Relaxed structures from a DFT study of interstitial N in Si3N4 (P63/m)

They can include metastable forms, forms that only their symmetry keeps from distorting, and reference structures, such as a clean host or a free molecule. Many lattices were held, and may come from another functional. Learned potentials proposed many of the starting structures, and made any amorphous part.

A supercell with the defect (49 N and 36 Si atoms, charge -3), relaxed in HSE06:
85
Lattice="3.8027 -6.5865 -5.8122 3.8027 6.5865 -5.8122 7.6055 0 5.8122" pbc="T T T"
N 6.304 -1.944 -9.475
N 9.937 -0.153 -9.475
N 6.571 2.098 -9.476
Si 6.202 -1.028 -7.992
Si 9.195 -0.699 -7.992
N 7.604 0.001 -7.988
Si 7.415 1.729 -7.992
Si 7.834 -2.768 -6.506
N 6.304 -1.954 -6.515
N 9.946 -0.148 -6.515
Si 5.092 1.185 -6.506
Si 9.886 1.584 -6.506
N 6.562 2.103 -6.516
N 5.213 -4.551 -5.09
Si 3.596 -3.91 -5.063
N 3.797 -2.205 -5.085
N 8.67 -2.211 -5.088
N 11.417 -2.194 -5.085
Si 5.386 -1.543 -5.113
Si 12.995 -1.516 -5.062
Si 10.05 -1.149 -5.113
N 5.156 0.182 -5.089
N 12.742 0.205 -5.089
N 8.986 2.03 -5.089
Si 7.377 2.693 -5.113
N 4.858 4.348 -5.089
N 7.598 4.4 -5.085
Si 6.221 5.427 -5.062
Si 6.091 -5.007 -3.666
N 6.238 -1.966 -3.655
N 9.99 -0.2 -3.655
Si 12.697 1.193 -3.666
N 6.585 2.166 -3.656
Si 4.024 3.815 -3.666
N 7.67 -4.364 -3.649
Si 7.832 -2.635 -3.628
Si 5.208 1.121 -3.629
Si 9.774 1.515 -3.628
N 3.792 2.126 -3.649
N 11.351 2.239 -3.649
N 5.319 -4.546 -2.183
Si 11.228 -3.838 -2.172
N 3.804 -2.171 -2.178
N 11.384 -2.206 -2.178
N 8.593 -2.114 -2.179
Si 5.329 -1.568 -2.188
Si 2.468 -1.219 -2.172
Si 10.1 -1.185 -2.188
N 5.278 0.201 -2.179
N 12.684 0.294 -2.183
N 8.942 1.914 -2.179
Si 7.383 2.754 -2.188
N 4.809 4.253 -2.182
N 7.624 4.376 -2.178
Si 9.116 5.058 -2.172
Si 9.025 -5.433 -0.734
N 7.665 -4.36 -0.713
N 10.434 -4.447 -0.71
Si 7.823 -2.634 -0.732
N 6.231 -1.971 -0.72
N 2.338 -0.227 -0.709
N 9.997 -0.203 -0.72
Si 5.214 1.128 -0.732
Si 2.189 1.487 -0.734
Si 9.776 1.507 -0.732
N 3.798 2.128 -0.713
N 6.584 2.174 -0.721
N 11.35 2.233 -0.713
Si 11.6 3.947 -0.734
N 10.04 4.674 -0.709
N 8.629 -2.169 0.731
Si 5.387 -1.531 0.727
Si 10.039 -1.155 0.728
N 5.213 0.197 0.731
N 8.971 1.973 0.731
Si 7.387 2.686 0.727
Si 7.794 -2.632 2.186
N 6.231 -1.925 2.182
N 9.958 -0.226 2.182
Si 5.229 1.152 2.185
Si 9.79 1.481 2.186
N 6.624 2.152 2.181
N 8.599 -2.165 3.633
N 5.231 0.221 3.633
N 8.982 1.945 3.633

A supercell with the defect (49 N and 36 Si atoms, charge -3), relaxed in PBEsol:
85
Lattice="3.8027 -6.5865 -5.8122 3.8027 6.5865 -5.8122 7.6055 0 5.8122" pbc="T T T"
N 6.307 -1.963 -9.478
N 9.952 -0.141 -9.478
N 6.553 2.104 -9.479
Si 6.19 -1.044 -7.992
Si 9.216 -0.702 -7.992
N 7.604 0.001 -7.989
Si 7.407 1.749 -7.993
Si 7.849 -2.773 -6.506
N 6.31 -1.973 -6.515
N 9.96 -0.134 -6.515
Si 5.08 1.175 -6.507
Si 9.883 1.599 -6.507
N 6.542 2.108 -6.515
N 5.206 -4.542 -5.093
Si 3.583 -3.908 -5.064
N 3.798 -2.203 -5.084
N 8.686 -2.208 -5.09
N 11.415 -2.194 -5.084
Si 5.395 -1.559 -5.112
Si 12.999 -1.529 -5.063
Si 10.059 -1.133 -5.112
N 5.151 0.167 -5.091
N 12.738 0.194 -5.092
N 8.976 2.042 -5.091
Si 7.359 2.693 -5.112
N 4.869 4.35 -5.092
N 7.599 4.398 -5.084
Si 6.231 5.437 -5.063
Si 6.089 -4.994 -3.668
N 7.675 -4.362 -3.65
N 6.25 -1.977 -3.652
N 9.993 -0.184 -3.652
Si 12.687 1.185 -3.668
N 3.792 2.12 -3.65
N 6.57 2.161 -3.652
N 11.347 2.242 -3.65
Si 4.037 3.81 -3.667
Si 7.853 -2.635 -3.627
Si 5.198 1.102 -3.628
Si 9.762 1.534 -3.627
N 5.319 -4.523 -2.184
Si 11.227 -3.821 -2.171
N 3.798 -2.23 -2.177
N 11.438 -2.181 -2.177
N 8.625 -2.111 -2.178
Si 5.329 -1.604 -2.187
Si 2.483 -1.226 -2.171
Si 10.13 -1.168 -2.187
N 5.265 0.171 -2.179
N 12.665 0.283 -2.184
N 8.923 1.941 -2.179
Si 7.353 2.773 -2.187
N 4.829 4.242 -2.184
N 7.575 4.411 -2.177
Si 9.102 5.048 -2.171
Si 9.022 -5.441 -0.736
N 7.671 -4.357 -0.713
N 10.425 -4.437 -0.716
Si 7.843 -2.633 -0.733
N 6.241 -1.985 -0.721
N 2.351 -0.224 -0.715
N 10.003 -0.188 -0.72
Si 5.205 1.109 -0.734
Si 2.184 1.493 -0.736
Si 9.765 1.524 -0.733
N 3.799 2.121 -0.713
N 6.568 2.172 -0.721
N 11.345 2.236 -0.713
Si 11.607 3.948 -0.735
N 10.036 4.661 -0.715
N 8.638 -2.159 0.734
Si 5.393 -1.546 0.729
Si 10.049 -1.141 0.729
N 5.218 0.185 0.733
N 8.958 1.976 0.733
Si 7.371 2.688 0.729
Si 7.802 -2.631 2.187
N 6.227 -1.94 2.19
N 9.973 -0.222 2.19
Si 5.226 1.144 2.187
Si 9.785 1.488 2.187
N 6.613 2.162 2.19
N 8.606 -2.159 3.633
N 5.233 0.212 3.632
N 8.974 1.948 3.632

A supercell with the defect (49 N and 36 Si atoms, charge -3), relaxed in RPBE:
85
Lattice="3.8027 -6.5865 -5.8122 3.8027 6.5865 -5.8122 7.6055 0 5.8122" pbc="T T T"
N 6.303 -1.965 -9.475
N 9.956 -0.144 -9.475
N 6.553 2.109 -9.476
Si 6.189 -1.042 -7.992
Si 9.215 -0.704 -7.992
N 7.604 0.001 -7.989
Si 7.409 1.748 -7.992
Si 7.846 -2.773 -6.508
N 6.305 -1.976 -6.517
N 9.964 -0.137 -6.517
Si 5.082 1.178 -6.508
Si 9.886 1.597 -6.508
N 6.543 2.113 -6.517
N 5.205 -4.546 -5.09
Si 3.585 -3.909 -5.063
N 3.797 -2.203 -5.084
N 8.681 -2.204 -5.092
N 11.416 -2.195 -5.084
Si 5.394 -1.556 -5.113
Si 12.999 -1.526 -5.063
Si 10.057 -1.135 -5.113
N 5.157 0.169 -5.093
N 12.742 0.196 -5.09
N 8.975 2.036 -5.093
Si 7.361 2.692 -5.113
N 4.866 4.352 -5.089
N 7.599 4.399 -5.084
Si 6.228 5.436 -5.063
Si 6.091 -4.995 -3.666
N 6.249 -1.971 -3.653
N 9.988 -0.188 -3.653
Si 12.688 1.187 -3.666
N 6.575 2.158 -3.653
N 11.346 2.243 -3.65
Si 4.034 3.809 -3.666
N 7.676 -4.361 -3.65
Si 7.85 -2.632 -3.628
Si 5.202 1.103 -3.628
Si 9.761 1.529 -3.628
N 3.792 2.119 -3.65
N 5.321 -4.516 -2.184
Si 11.227 -3.823 -2.171
N 3.797 -2.225 -2.177
N 11.434 -2.183 -2.177
N 8.618 -2.106 -2.179
Si 5.327 -1.599 -2.187
Si 2.481 -1.225 -2.171
Si 10.126 -1.172 -2.187
N 5.273 0.175 -2.179
N 12.658 0.281 -2.184
N 8.922 1.933 -2.179
Si 7.358 2.771 -2.187
N 4.834 4.237 -2.184
N 7.579 4.409 -2.177
Si 9.104 5.049 -2.171
Si 9.024 -5.44 -0.735
N 7.672 -4.356 -0.714
N 10.43 -4.443 -0.714
Si 7.84 -2.63 -0.733
N 6.241 -1.979 -0.721
N 2.344 -0.225 -0.714
N 9.998 -0.191 -0.721
Si 5.208 1.111 -0.734
Si 2.183 1.491 -0.735
Si 9.765 1.52 -0.734
N 3.798 2.12 -0.714
N 6.573 2.169 -0.721
N 11.344 2.237 -0.713
Si 11.606 3.95 -0.735
N 10.039 4.668 -0.714
N 8.634 -2.157 0.733
Si 5.394 -1.543 0.729
Si 10.045 -1.142 0.729
N 5.221 0.187 0.733
N 8.959 1.972 0.733
Si 7.374 2.686 0.729
Si 7.801 -2.63 2.187
N 6.229 -1.934 2.19
N 9.966 -0.223 2.19
Si 5.229 1.145 2.187
Si 9.784 1.486 2.187
N 6.618 2.157 2.189
N 8.604 -2.157 3.633
N 5.236 0.213 3.633
N 8.973 1.946 3.633

A supercell with the defect (49 N and 36 Si atoms, charge -3), relaxed in r2SCAN:
85
Lattice="3.8027 -6.5865 -5.8122 3.8027 6.5865 -5.8122 7.6055 0 5.8122" pbc="T T T"
N 6.304 -1.944 -9.474
N 9.938 -0.154 -9.474
N 6.57 2.099 -9.474
Si 6.198 -1.026 -7.991
Si 9.196 -0.703 -7.991
N 7.604 0.001 -7.988
Si 7.418 1.732 -7.991
Si 7.833 -2.769 -6.507
N 6.303 -1.955 -6.517
N 9.948 -0.149 -6.517
Si 5.091 1.187 -6.507
Si 9.888 1.583 -6.507
N 6.561 2.106 -6.517
N 5.214 -4.551 -5.089
Si 3.598 -3.911 -5.061
N 3.797 -2.205 -5.085
N 8.67 -2.211 -5.09
N 11.417 -2.194 -5.085
Si 5.386 -1.542 -5.114
Si 12.995 -1.514 -5.061
Si 10.049 -1.15 -5.114
N 5.156 0.183 -5.09
N 12.741 0.206 -5.089
N 8.986 2.029 -5.09
Si 7.378 2.693 -5.114
N 4.858 4.346 -5.089
N 7.598 4.4 -5.085
Si 6.22 5.426 -5.061
Si 6.092 -5.007 -3.665
N 6.238 -1.964 -3.656
N 9.988 -0.201 -3.656
Si 12.697 1.195 -3.665
N 6.586 2.166 -3.656
Si 4.024 3.813 -3.665
N 7.67 -4.363 -3.648
Si 7.831 -2.634 -3.629
Si 5.21 1.121 -3.629
Si 9.772 1.513 -3.629
N 3.792 2.125 -3.648
N 11.35 2.239 -3.648
N 5.321 -4.541 -2.182
Si 11.23 -3.839 -2.172
N 3.804 -2.171 -2.179
N 11.384 -2.205 -2.179
N 8.591 -2.112 -2.179
Si 5.33 -1.568 -2.188
Si 2.467 -1.22 -2.172
Si 10.099 -1.185 -2.188
N 5.281 0.201 -2.179
N 12.678 0.294 -2.182
N 8.94 1.911 -2.179
Si 7.384 2.754 -2.187
N 4.813 4.248 -2.182
N 7.625 4.376 -2.179
Si 9.116 5.059 -2.172
Si 9.026 -5.433 -0.734
N 7.666 -4.359 -0.713
N 10.435 -4.448 -0.709
Si 7.822 -2.633 -0.732
N 6.231 -1.97 -0.719
N 2.336 -0.227 -0.709
N 9.997 -0.204 -0.719
Si 5.215 1.128 -0.732
Si 2.188 1.486 -0.734
Si 9.775 1.505 -0.732
N 3.798 2.127 -0.713
N 6.585 2.174 -0.719
N 11.349 2.233 -0.713
Si 11.599 3.948 -0.734
N 10.041 4.676 -0.709
N 8.629 -2.17 0.73
Si 5.387 -1.529 0.728
Si 10.037 -1.156 0.728
N 5.212 0.198 0.73
N 8.971 1.972 0.73
Si 7.389 2.685 0.728
Si 7.793 -2.632 2.185
N 6.232 -1.923 2.182
N 9.956 -0.227 2.182
Si 5.23 1.153 2.186
Si 9.789 1.48 2.186
N 6.625 2.151 2.182
N 8.6 -2.167 3.633
N 5.23 0.222 3.633
N 8.983 1.946 3.633
